Relaxed point defects in Cu9Al4 (P-43m)

Each is one defect in a periodic cell, named by the atoms that it adds and removes. Nearby atoms may have rearranged, and its site needn't be the most stable one. Unless it was free, the lattice is the bulk crystal's, which may come from another functional.

One interstitial H atom (Al16Cu36H), relaxed in r2SCAN with the lattice free:
53
Lattice="8.6388 0 0 0 8.6325 -0.0095 8.6388 8.6231 8.6335" pbc="T T T"
Cu 3.064 0.015 0.002
Cu 5.557 0.015 0.002
Cu 0.047 3.057 0.035
H 7.533 4.331 -0.003
Al 2.704 2.67 0.297
Al 5.894 6.033 0.293
Cu 7.716 7.72 0.905
Cu 9.543 9.543 0.904
Cu 4.341 4.317 1.242
Cu 7.137 1.5 1.495
Cu 10.128 7.138 1.491
Cu 1.603 4.598 1.582
Cu 4.019 7.088 1.629
Cu 4.592 10.208 1.627
Cu 7.03 4.012 1.669
Al 8.341 5.982 2.694
Al 5.976 8.335 2.675
Al 11.28 8.958 2.669
Al 8.949 11.285 2.689
Cu 5.782 5.793 2.837
Cu 11.491 2.869 2.856
Cu 8.629 8.639 3.067
Al 3.278 5.36 3.273
Al 5.327 11.925 3.302
Cu 10.244 7.056 4.029
Cu 7.026 10.238 4.027
Cu 7.39 4.326 4.319
Cu 9.884 4.326 4.319
Cu 12.945 7.402 4.308
Cu 12.945 9.883 4.32
Cu 7.026 7.047 4.601
Cu 10.244 10.229 4.599
Al 13.965 5.36 5.325
Al 11.917 11.925 5.355
Cu 8.629 8.646 5.56
Cu 11.491 5.783 5.781
Cu 14.421 11.492 5.79
Al 8.949 6 5.939
Al 8.342 11.303 5.934
Al 11.28 8.327 5.959
Al 5.976 8.95 5.952
Cu 13.231 7.077 7.001
Cu 12.658 10.197 6.998
Cu 10.242 12.687 7.046
Cu 7.03 13.273 6.958
Cu 15.776 7.153 7.143
Cu 10.128 10.147 7.137
Cu 12.979 12.968 7.386
Cu 9.543 7.742 7.724
Cu 16.355 9.565 7.723
Al 14.532 11.253 8.334
Al 11.342 14.616 8.331
Cu 8.686 14.228 8.592
